Relaxed structures from a DFT study of interstitial B at the coincidence interface of C54 TiSi2(001) with Ti-terminated TiN(111)

They can include metastable forms and reference structures, such as a clean host or a free molecule. Learned potentials proposed many of the starting structures, and made any amorphous part.

A periodic cell (BN57Si84Ti118), relaxed in r2SCAN with the first 59 atoms held:
260
Lattice="11.873 4.1324 0 2.3153 12.3972 0 -0.4881 -0.3071 22.7451" pbc="T T T"
N 1.489 0.721 18.71
N 5.993 2.881 18.668
N 3.136 3.07 18.7
N 7.623 5.269 18.695
N 4.684 5.479 18.718
N 9.222 7.666 18.739
N 3.45 8.088 18.72
N 10.833 10.036 18.676
N 7.937 10.29 18.726
N 2.166 10.709 18.737
N 12.441 12.46 18.709
N 9.554 12.662 18.678
N 6.671 12.865 18.701
N 11.152 15.067 18.676
N 10.489 5.062 18.759
N 1.853 5.725 18.753
N 12.097 7.457 18.769
N 6.315 7.886 18.763
N 5.061 10.464 18.775
Ti 6.109 4.567 19.762
Ti 10.93 11.698 19.77
Ti 0.026 -0.016 19.913
Ti 4.564 2.109 19.883
Ti 1.655 2.391 19.912
Ti 8.968 4.285 19.94
Ti 7.717 6.919 19.888
Ti 4.81 7.104 19.927
Ti 12.232 9.164 19.925
Ti 9.324 9.356 19.869
Ti 3.497 9.743 19.923
Ti 8.077 11.992 19.931
Ti 5.141 12.143 19.874
Ti 12.467 14.15 19.894
Ti 9.672 14.332 19.906
Ti 3.227 4.673 19.955
Ti 10.572 6.721 20.025
Ti 1.941 7.447 19.95
Ti 6.492 9.552 20.028
Si 1.203 1.204 22.134
Si 3.486 2.709 22.093
Si 8.522 5.519 22.101
Si 6.182 6.657 22.086
Si 1.659 9.376 22.079
Si 10.833 9.557 22.088
Si 8.543 10.79 22.101
Si 3.856 11.013 22.117
Si 8.488 13.602 22.071
Si 10.798 15.091 22.109
Si 3.765 5.577 22.229
Si 1.316 6.602 22.236
Ti 6.071 3.892 22.257
Ti 1.279 3.96 22.319
Ti 10.782 3.991 22.339
Ti 3.899 8.213 22.34
Ti 8.494 8.15 22.325
Ti 6.212 12.269 22.303
Ti 10.915 12.4 22.256
Si 10.831 6.714 22.496
Si 6.184 9.599 22.482
Ti 5.414 2.237 1.521
Ti 12.551 14.631 1.528
Si 3.071 3.648 1.625
Si 7.852 3.633 1.587
Si 5.359 4.981 1.6
Ti 7.796 6.359 1.612
Si 3.027 9.084 1.634
Ti 10.174 10.497 1.597
Si 3.058 11.875 1.62
Si 7.84 11.851 1.64
Si 12.599 11.895 1.596
Si 10.107 13.24 1.577
Si 5.343 13.251 1.593
Ti 0.701 2.205 1.716
Si 10.124 5.004 1.686
Ti 3.04 6.365 1.678
Si 5.473 7.745 1.697
Si 10.162 7.751 1.718
Si 7.799 9.092 1.705
Si 12.496 9.102 1.679
Ti 5.386 10.52 1.697
Si 5.483 3.605 3.73
Si 10.213 11.909 3.731
Si 7.724 13.249 3.722
Si 12.486 13.255 3.735
Ti 10.143 14.629 3.745
Si 0.657 0.802 3.818
Ti 3.063 2.23 3.75
Si 0.718 3.624 3.793
Si 10.243 3.606 3.764
Si 7.773 4.944 3.773
Si 3.026 4.967 3.781
Ti 5.435 6.331 3.785
Ti 10.191 6.344 3.822
Si 7.839 7.723 3.794
Si 3.078 7.751 3.784
Si 5.393 9.097 3.791
Si 10.155 9.125 3.775
Ti 3.031 10.493 3.775
Ti 7.796 10.502 3.776
Ti 12.549 10.518 3.765
Si 5.439 11.919 3.788
Si 4.313 1.574 5.867
Si 1.837 2.858 5.892
Si 6.597 2.905 5.908
Ti 4.243 4.276 5.897
Ti 9.014 4.274 5.925
Si 6.664 5.641 5.932
Si 1.879 5.673 5.884
Si 4.198 7.016 5.885
Si 8.943 6.984 5.924
Ti 1.844 8.443 5.889
Ti 6.599 8.38 5.897
Ti 11.347 8.4 5.888
Si 4.249 9.81 5.891
Si 8.994 9.773 5.865
Si 6.561 11.145 5.879
Si 11.315 11.181 5.874
Ti 4.223 12.541 5.941
Ti 8.967 12.558 5.851
Si 11.385 13.963 5.897
Si 13.67 15.301 5.946
Si 11.429 5.646 5.954
Si 8.968 11.123 7.933
Ti 1.887 4.256 7.987
Si 4.237 5.678 8.041
Si 1.792 7.027 7.98
Si 11.318 7.04 8.03
Ti 4.216 8.404 7.982
Ti 8.999 8.387 8.01
Si 6.688 9.788 7.972
Si 11.353 9.821 7.972
Ti 6.581 12.567 7.958
Si 9.046 13.927 7.98
Si 1.942 1.525 8.094
Si 4.221 2.912 8.069
Ti 6.609 4.274 8.141
Si 9.063 5.665 8.095
Si 6.549 6.994 8.053
Si 1.925 9.799 8.075
Si 4.226 11.113 8.071
Ti 11.364 12.555 8.054
Si 11.315 15.28 8.091
Ti 11.434 4.269 8.166
Si 7.907 12.015 9.899
Si 12.495 9.044 9.955
Ti 0.596 2.217 10.129
Ti 5.579 2.212 10.096
Ti 2.899 6.289 10.09
Si 5.38 7.817 10.141
Ti 5.609 10.524 10.119
Ti 10.085 10.464 10.112
Ti 7.715 6.136 10.161
Si 7.785 8.693 10.222
Si 3.023 8.922 10.211
Ti 12.613 14.713 10.176
Si 2.931 3.498 10.322
Si 7.882 3.493 10.322
Si 10.212 7.842 10.286
Si 3.342 11.752 10.347
Si 12.476 11.905 10.331
Si 10.2 13.133 10.318
Si 5.569 13.308 10.293
Si 10.177 5.023 10.356
Si 5.121 5.099 10.356
B 7.883 10.424 11.049
Ti 12.163 9.128 12.408
Ti -0.085 0.026 12.54
Ti 4.449 2.157 12.531
Ti 8.987 4.33 12.523
Ti 6.195 4.515 12.544
Ti 3.29 4.791 12.511
Ti 10.584 6.679 12.505
Ti 4.84 7.104 12.492
Ti 1.979 7.436 12.504
Ti 9.295 9.342 12.55
Ti 3.564 9.863 12.484
Ti 8.079 11.968 12.515
Ti 5.118 12.151 12.543
Ti 9.697 14.373 12.502
Ti 1.647 2.393 12.564
Ti 7.729 6.971 12.643
Ti 6.459 9.533 12.556
Ti 10.956 11.759 12.562
Ti 12.553 14.104 12.684
N 2.982 1.422 13.732
N 0.113 1.67 13.729
N 4.623 3.831 13.704
N 1.723 4.074 13.658
N 9.104 6.008 13.746
N 6.22 6.212 13.721
N 3.34 6.449 13.711
N 10.721 8.383 13.699
N 4.928 8.817 13.69
N 2.105 9.058 13.723
N 12.348 10.784 13.677
N 9.443 11.01 13.725
N 6.556 11.225 13.717
N 3.649 11.465 13.746
N 8.173 13.639 13.712
N 7.512 3.601 13.76
N 7.83 8.631 13.769
N 11.041 13.401 13.753
N 12.67 15.79 13.764
Ti 5.978 2.886 14.928
Ti 3.101 3.105 14.94
Ti 4.73 5.498 14.936
Ti 1.839 5.709 14.905
Ti 12.101 7.465 14.925
Ti 3.45 8.114 14.937
Ti 10.848 10.061 14.914
Ti 5.055 10.488 14.945
Ti 9.565 12.683 14.939
Ti 6.666 12.893 14.94
Ti 1.484 0.717 14.951
Ti 10.476 5.066 14.961
Ti 7.603 5.282 14.957
Ti 9.223 7.685 14.966
Ti 6.322 7.888 14.965
Ti 7.936 10.283 14.963
Ti 2.197 10.715 14.969
Ti 12.456 12.446 14.954
Ti 11.173 15.063 14.972
N -0.012 -0.006 16.24
N 4.481 2.156 16.206
N 1.602 2.385 16.224
N 8.992 4.344 16.23
N 6.096 4.557 16.209
N 3.213 4.773 16.207
N 10.609 6.728 16.229
N 7.722 6.949 16.233
N 4.828 7.162 16.224
N 1.959 7.375 16.216
N 12.219 9.12 16.205
N 9.333 9.332 16.222
N 6.442 9.547 16.237
N 3.571 9.765 16.235
N 10.942 11.72 16.204
N 8.05 11.946 16.216
N 5.18 12.156 16.22
N 12.567 14.122 16.232
N 9.671 14.334 16.214
Ti 2.982 1.431 17.49
Ti 0.113 1.663 17.527
Ti 7.49 3.611 17.466
Ti 4.59 3.828 17.47
Ti 1.722 4.049 17.512
Ti 9.104 6.001 17.52
Ti 6.207 6.223 17.487
Ti 3.337 6.426 17.503
Ti 10.726 8.388 17.506
Ti 7.817 8.602 17.527
Ti 4.952 8.83 17.532
Ti 2.059 9.043 17.501
Ti 12.335 10.78 17.473
Ti 9.44 10.984 17.467
Ti 6.559 11.205 17.518
Ti 3.682 11.437 17.499
Ti 11.061 13.395 17.477
Ti 8.184 13.605 17.479
Ti 12.685 15.793 17.522

A periodic cell (BN57Si84Ti118), relaxed in r2SCAN with the first 59 atoms held:
260
Lattice="11.873 4.1324 0 2.3153 12.3972 0 -0.4881 -0.3071 22.7451" pbc="T T T"
N 1.489 0.721 18.71
N 5.993 2.881 18.668
N 3.136 3.07 18.7
N 7.623 5.269 18.695
N 4.684 5.479 18.718
N 9.222 7.666 18.739
N 3.45 8.088 18.72
N 10.833 10.036 18.676
N 7.937 10.29 18.726
N 2.166 10.709 18.737
N 12.441 12.46 18.709
N 9.554 12.662 18.678
N 6.671 12.865 18.701
N 11.152 15.067 18.676
N 10.489 5.062 18.759
N 1.853 5.725 18.753
N 12.097 7.457 18.769
N 6.315 7.886 18.763
N 5.061 10.464 18.775
Ti 6.109 4.567 19.762
Ti 10.93 11.698 19.77
Ti 0.026 -0.016 19.913
Ti 4.564 2.109 19.883
Ti 1.655 2.391 19.912
Ti 8.968 4.285 19.94
Ti 7.717 6.919 19.888
Ti 4.81 7.104 19.927
Ti 12.232 9.164 19.925
Ti 9.324 9.356 19.869
Ti 3.497 9.743 19.923
Ti 8.077 11.992 19.931
Ti 5.141 12.143 19.874
Ti 12.467 14.15 19.894
Ti 9.672 14.332 19.906
Ti 3.227 4.673 19.955
Ti 10.572 6.721 20.025
Ti 1.941 7.447 19.95
Ti 6.492 9.552 20.028
Si 1.203 1.204 22.134
Si 3.486 2.709 22.093
Si 8.522 5.519 22.101
Si 6.182 6.657 22.086
Si 1.659 9.376 22.079
Si 10.833 9.557 22.088
Si 8.543 10.79 22.101
Si 3.856 11.013 22.117
Si 8.488 13.602 22.071
Si 10.798 15.091 22.109
Si 3.765 5.577 22.229
Si 1.316 6.602 22.236
Ti 6.071 3.892 22.257
Ti 1.279 3.96 22.319
Ti 10.782 3.991 22.339
Ti 3.899 8.213 22.34
Ti 8.494 8.15 22.325
Ti 6.212 12.269 22.303
Ti 10.915 12.4 22.256
Si 10.831 6.714 22.496
Si 6.184 9.599 22.482
Ti 5.417 2.262 1.525
Ti 12.553 14.656 1.532
Si 3.075 3.671 1.629
Si 7.857 3.662 1.592
Si 5.363 5.004 1.605
Ti 7.798 6.386 1.62
Si 3.032 9.111 1.636
Ti 10.179 10.524 1.597
Si 3.061 11.898 1.625
Si 12.606 11.92 1.595
Si 5.344 13.273 1.595
Si 10.11 13.268 1.576
Ti 0.704 2.228 1.714
Si 10.124 5.03 1.686
Ti 3.046 6.388 1.681
Si 5.475 7.773 1.707
Si 10.167 7.775 1.717
Si 7.803 9.123 1.715
Si 12.497 9.128 1.672
Ti 5.391 10.545 1.704
Si 7.842 11.878 1.652
Si 5.476 3.639 3.744
Si 10.197 11.942 3.729
Si 7.708 13.286 3.731
Si 12.474 13.288 3.735
Ti 10.128 14.66 3.749
Si 0.641 0.837 3.815
Ti 3.056 2.257 3.759
Si 10.226 3.64 3.768
Si 0.704 3.655 3.779
Si 3.023 4.995 3.785
Si 7.752 4.977 3.786
Ti 5.424 6.363 3.795
Ti 10.171 6.382 3.827
Si 3.071 7.783 3.789
Si 7.82 7.759 3.81
Si 5.385 9.13 3.806
Si 10.142 9.159 3.769
Ti 3.021 10.527 3.783
Ti 7.778 10.539 3.801
Ti 12.539 10.548 3.76
Si 5.432 11.947 3.803
Ti 8.967 12.618 5.846
Si 4.303 1.607 5.905
Si 1.832 2.931 5.867
Si 6.583 2.946 5.921
Ti 4.237 4.324 5.916
Ti 9.001 4.332 5.939
Si 1.879 5.735 5.872
Si 11.409 5.701 5.95
Si 8.928 7.042 5.946
Si 4.196 7.078 5.9
Ti 6.595 8.449 5.929
Ti 1.839 8.494 5.889
Ti 11.347 8.459 5.87
Si 8.989 9.791 5.866
Si 4.249 9.866 5.905
Si 6.559 11.227 5.931
Si 11.312 11.239 5.864
Ti 4.202 12.594 5.935
Si 11.378 14.017 5.898
Si 13.658 15.351 5.941
Si 6.654 5.706 5.956
Si 9.061 11.161 7.869
Si 1.833 1.625 8.021
Ti 1.854 4.327 7.968
Si 1.794 7.08 7.978
Si 11.262 7.118 8.005
Ti 4.215 8.475 8.012
Si 6.651 9.867 8.029
Si 11.365 9.866 7.952
Si 9.011 13.948 8.011
Si 4.178 2.971 8.097
Ti 11.369 4.322 8.149
Si 9.011 5.726 8.113
Si 4.234 5.751 8.052
Si 6.521 7.079 8.1
Ti 8.955 8.462 8.078
Si 1.895 9.853 8.072
Si 4.198 11.195 8.061
Ti 6.548 12.641 8.082
Ti 11.358 12.607 8.054
Si 11.257 15.332 8.088
Ti 6.571 4.328 8.162
Si 12.459 9.111 9.937
Si 8.053 11.796 9.857
Ti 5.515 2.219 10.101
Ti 0.502 2.333 10.104
Ti 2.896 6.351 10.1
Ti 10.189 10.526 10.099
Ti 5.554 10.675 10.128
Si 2.703 1.13 10.246
Ti 7.721 6.284 10.182
Si 5.437 7.988 10.22
Si 2.962 8.96 10.202
Ti 12.549 14.778 10.168
Si 7.82 3.584 10.328
Si 2.861 3.662 10.293
Si 10.085 7.898 10.343
Si 7.831 9.144 10.344
Si 3.174 11.63 10.32
Si 10.207 13.191 10.31
Si 10.155 5.064 10.356
Si 5.136 5.182 10.36
Si 12.475 12.004 10.357
B 6.663 12.739 10.845
Ti 12.182 9.098 12.401
Ti 8.069 11.941 12.424
Ti 4.456 2.103 12.529
Ti 1.645 2.382 12.547
Ti 8.99 4.323 12.524
Ti 6.19 4.5 12.539
Ti 3.301 4.782 12.522
Ti 10.587 6.668 12.5
Ti 4.858 7.075 12.493
Ti 1.988 7.423 12.515
Ti 6.426 9.482 12.526
Ti 3.575 9.852 12.481
Ti 5.169 12.146 12.526
Ti 9.707 14.376 12.5
Ti -0.08 0.02 12.552
Ti 9.339 9.31 12.574
Ti 10.951 11.738 12.556
Ti 7.737 6.958 12.674
Ti 12.559 14.09 12.668
N 2.987 1.409 13.739
N 0.122 1.663 13.731
N 4.629 3.808 13.695
N 1.737 4.06 13.667
N 6.228 6.194 13.732
N 3.344 6.438 13.718
N 10.729 8.372 13.706
N 4.939 8.798 13.691
N 2.112 9.049 13.718
N 12.352 10.771 13.669
N 9.449 10.99 13.705
N 6.572 11.193 13.69
N 3.659 11.454 13.733
N 11.047 13.389 13.741
N 8.182 13.591 13.689
N 7.514 3.592 13.76
N 9.112 5.994 13.756
N 7.833 8.622 13.76
N 12.677 15.78 13.759
Ti 1.488 0.701 14.947
Ti 5.982 2.873 14.921
Ti 3.11 3.097 14.938
Ti 4.736 5.483 14.936
Ti 1.841 5.7 14.907
Ti 12.106 7.454 14.922
Ti 3.457 8.101 14.935
Ti 10.856 10.055 14.914
Ti 7.952 10.264 14.94
Ti 5.06 10.478 14.929
Ti 12.46 12.441 14.949
Ti 9.568 12.657 14.919
Ti 6.679 12.862 14.928
Ti 10.482 5.058 14.963
Ti 7.606 5.264 14.962
Ti 9.225 7.676 14.975
Ti 6.331 7.881 14.969
Ti 2.202 10.7 14.966
Ti 11.18 15.051 14.967
N -0.007 -0.014 16.237
N 4.485 2.141 16.198
N 1.605 2.377 16.219
N 8.996 4.336 16.23
N 6.098 4.542 16.208
N 3.216 4.764 16.206
N 10.614 6.722 16.232
N 7.725 6.941 16.236
N 4.831 7.154 16.225
N 1.962 7.37 16.214
N 12.223 9.113 16.209
N 9.335 9.328 16.22
N 6.445 9.543 16.23
N 3.577 9.76 16.231
N 10.946 11.715 16.202
N 8.055 11.936 16.207
N 5.185 12.148 16.216
N 12.569 14.116 16.228
N 9.675 14.323 16.204
Ti 2.984 1.426 17.488
Ti 0.116 1.66 17.527
Ti 7.491 3.606 17.465
Ti 4.592 3.823 17.469
Ti 1.724 4.045 17.511
Ti 9.106 5.998 17.523
Ti 6.207 6.218 17.487
Ti 3.339 6.422 17.503
Ti 10.726 8.386 17.505
Ti 7.817 8.6 17.529
Ti 4.952 8.828 17.532
Ti 2.059 9.041 17.5
Ti 12.336 10.777 17.474
Ti 9.439 10.982 17.462
Ti 6.561 11.203 17.512
Ti 3.685 11.434 17.498
Ti 11.062 13.391 17.473
Ti 8.186 13.602 17.474
Ti 12.686 15.789 17.519

A periodic cell (BN57Si84Ti118), relaxed in r2SCAN with the first 59 atoms held:
260
Lattice="11.873 4.1324 0 2.3153 12.3972 0 -0.4881 -0.3071 22.7451" pbc="T T T"
N 1.489 0.721 18.71
N 5.993 2.881 18.668
N 3.136 3.07 18.7
N 7.623 5.269 18.695
N 4.684 5.479 18.718
N 9.222 7.666 18.739
N 3.45 8.088 18.72
N 10.833 10.036 18.676
N 7.937 10.29 18.726
N 2.166 10.709 18.737
N 12.441 12.46 18.709
N 9.554 12.662 18.678
N 6.671 12.865 18.701
N 11.152 15.067 18.676
N 10.489 5.062 18.759
N 1.853 5.725 18.753
N 12.097 7.457 18.769
N 6.315 7.886 18.763
N 5.061 10.464 18.775
Ti 6.109 4.567 19.762
Ti 10.93 11.698 19.77
Ti 0.026 -0.016 19.913
Ti 4.564 2.109 19.883
Ti 1.655 2.391 19.912
Ti 8.968 4.285 19.94
Ti 7.717 6.919 19.888
Ti 4.81 7.104 19.927
Ti 12.232 9.164 19.925
Ti 9.324 9.356 19.869
Ti 3.497 9.743 19.923
Ti 8.077 11.992 19.931
Ti 5.141 12.143 19.874
Ti 12.467 14.15 19.894
Ti 9.672 14.332 19.906
Ti 3.227 4.673 19.955
Ti 10.572 6.721 20.025
Ti 1.941 7.447 19.95
Ti 6.492 9.552 20.028
Si 1.203 1.204 22.134
Si 3.486 2.709 22.093
Si 8.522 5.519 22.101
Si 6.182 6.657 22.086
Si 1.659 9.376 22.079
Si 10.833 9.557 22.088
Si 8.543 10.79 22.101
Si 3.856 11.013 22.117
Si 8.488 13.602 22.071
Si 10.798 15.091 22.109
Si 3.765 5.577 22.229
Si 1.316 6.602 22.236
Ti 6.071 3.892 22.257
Ti 1.279 3.96 22.319
Ti 10.782 3.991 22.339
Ti 3.899 8.213 22.34
Ti 8.494 8.15 22.325
Ti 6.212 12.269 22.303
Ti 10.915 12.4 22.256
Si 10.831 6.714 22.496
Si 6.184 9.599 22.482
Ti 5.419 2.254 1.519
Ti 12.555 14.646 1.533
Si 3.077 3.664 1.63
Si 7.858 3.653 1.59
Si 5.363 4.997 1.603
Ti 7.8 6.376 1.617
Si 3.03 9.098 1.638
Ti 10.177 10.51 1.596
Si 3.062 11.89 1.625
Si 7.84 11.863 1.643
Si 12.604 11.907 1.599
Si 5.346 13.267 1.596
Si 10.111 13.26 1.572
Ti 0.705 2.22 1.719
Si 10.126 5.021 1.69
Ti 3.044 6.378 1.685
Si 5.477 7.761 1.703
Si 10.168 7.765 1.722
Si 7.801 9.108 1.711
Si 12.496 9.114 1.683
Ti 5.388 10.535 1.701
Si 5.481 3.626 3.735
Si 10.203 11.929 3.714
Si 7.721 13.274 3.712
Si 12.489 13.274 3.739
Ti 10.14 14.648 3.743
Si 0.649 0.821 3.824
Ti 3.054 2.252 3.761
Si 0.722 3.641 3.799
Si 10.242 3.628 3.772
Si 3.025 4.985 3.796
Si 7.768 4.965 3.782
Ti 5.432 6.35 3.795
Ti 10.186 6.368 3.833
Si 7.834 7.744 3.807
Si 3.079 7.77 3.795
Si 5.392 9.115 3.8
Si 10.151 9.145 3.778
Ti 3.028 10.512 3.782
Ti 7.796 10.522 3.789
Ti 12.556 10.532 3.772
Si 5.432 11.938 3.794
Si 11.324 11.261 5.834
Ti 8.966 12.59 5.832
Si 4.313 1.588 5.852
Si 1.837 2.904 5.93
Si 6.604 2.941 5.906
Ti 4.253 4.311 5.911
Ti 9.012 4.308 5.939
Si 1.878 5.684 5.921
Si 6.667 5.682 5.943
Si 4.196 7.047 5.901
Si 8.937 7.024 5.948
Ti 6.602 8.419 5.916
Ti 11.345 8.428 5.88
Ti 1.846 8.466 5.904
Si 4.249 9.836 5.905
Si 8.999 9.801 5.886
Si 6.557 11.175 5.883
Ti 4.222 12.583 5.948
Si 11.389 14.002 5.897
Si 11.433 5.687 5.962
Si 13.671 15.327 5.957
Si 11.247 9.918 7.861
Si 8.945 11.194 7.935
Si 4.284 2.911 8.025
Si 1.791 7.059 8.007
Si 11.301 7.093 8.039
Ti 4.236 8.436 8.015
Si 6.646 9.843 8.001
Ti 6.592 12.591 7.96
Si 9.051 13.936 7.965
Si 1.952 1.543 8.128
Ti 1.889 4.274 8.095
Ti 6.627 4.316 8.148
Si 4.238 5.715 8.056
Si 9.057 5.696 8.105
Si 6.548 7.042 8.078
Ti 8.954 8.442 8.075
Si 1.926 9.822 8.094
Si 4.2 11.154 8.063
Ti 11.353 12.589 8.058
Si 11.309 15.304 8.1
Ti 11.427 4.312 8.169
Si 12.186 9.177 9.835
Si 7.854 11.905 9.923
Ti 5.629 2.199 10.079
Ti 0.602 2.321 10.131
Ti 2.839 6.235 10.106
Ti 5.5 10.54 10.12
Ti 10.126 10.51 10.094
Ti 7.758 6.247 10.17
Si 5.534 7.934 10.204
Si 3.049 8.896 10.236
Ti 12.608 14.759 10.18
Si 3.369 3.299 10.28
Si 7.876 3.564 10.322
Si 5.217 5.313 10.342
Si 10.048 7.836 10.329
Si 3.3 11.817 10.345
Si 12.474 11.969 10.342
Si 10.171 13.122 10.344
Si 5.663 13.189 10.305
Si 10.197 5.055 10.363
Si 7.829 9.116 10.358
B 1.771 4.224 10.777
Ti 12.202 9.111 12.397
Ti 8.084 11.943 12.405
Ti 4.458 2.139 12.522
Ti 8.992 4.333 12.524
Ti 6.188 4.506 12.535
Ti 3.269 4.775 12.509
Ti 10.587 6.673 12.512
Ti 4.837 7.088 12.484
Ti 1.991 7.438 12.522
Ti 6.424 9.499 12.522
Ti 3.556 9.861 12.493
Ti 5.13 12.139 12.538
Ti 9.699 14.375 12.495
Ti -0.083 0.035 12.552
Ti 1.652 2.43 12.559
Ti 9.336 9.306 12.575
Ti 10.952 11.74 12.554
Ti 7.725 6.968 12.66
Ti 12.553 14.099 12.677
N 2.985 1.417 13.725
N 0.124 1.673 13.735
N 4.627 3.815 13.7
N 1.73 4.069 13.719
N 6.217 6.201 13.721
N 3.339 6.439 13.719
N 10.729 8.377 13.706
N 4.935 8.806 13.688
N 2.105 9.055 13.725
N 12.352 10.778 13.677
N 9.44 10.997 13.695
N 6.565 11.205 13.669
N 3.651 11.465 13.742
N 11.041 13.391 13.742
N 8.18 13.599 13.68
N 7.513 3.599 13.753
N 9.106 6.003 13.751
N 7.827 8.629 13.758
N 12.671 15.785 13.764
Ti 1.489 0.711 14.949
Ti 5.984 2.871 14.914
Ti 3.117 3.091 14.944
Ti 4.73 5.489 14.931
Ti 1.838 5.708 14.916
Ti 12.091 7.459 14.934
Ti 3.453 8.11 14.94
Ti 10.847 10.06 14.911
Ti 7.936 10.277 14.931
Ti 5.064 10.486 14.929
Ti 9.561 12.661 14.917
Ti 6.677 12.868 14.911
Ti 10.477 5.062 14.962
Ti 7.603 5.272 14.958
Ti 9.218 7.679 14.973
Ti 6.329 7.884 14.965
Ti 2.199 10.708 14.97
Ti 12.457 12.448 14.953
Ti 11.172 15.058 14.968
N -0.008 -0.008 16.239
N 4.485 2.144 16.198
N 1.605 2.382 16.222
N 8.991 4.339 16.229
N 6.095 4.545 16.203
N 3.216 4.768 16.208
N 10.61 6.725 16.234
N 7.721 6.944 16.235
N 4.83 7.156 16.223
N 1.961 7.375 16.217
N 12.218 9.119 16.212
N 9.332 9.331 16.216
N 6.444 9.546 16.229
N 3.576 9.764 16.233
N 10.941 11.717 16.201
N 8.052 11.938 16.204
N 5.185 12.153 16.214
N 12.566 14.121 16.23
N 9.672 14.324 16.205
Ti 2.985 1.427 17.489
Ti 0.115 1.661 17.529
Ti 7.49 3.608 17.466
Ti 4.592 3.825 17.47
Ti 1.724 4.047 17.512
Ti 9.105 6 17.519
Ti 6.207 6.22 17.487
Ti 3.339 6.425 17.504
Ti 10.726 8.387 17.508
Ti 7.817 8.602 17.526
Ti 4.951 8.83 17.531
Ti 2.058 9.042 17.502
Ti 12.335 10.779 17.475
Ti 9.438 10.983 17.463
Ti 6.561 11.205 17.51
Ti 3.684 11.435 17.498
Ti 11.06 13.392 17.474
Ti 8.183 13.603 17.469
Ti 12.685 15.791 17.52
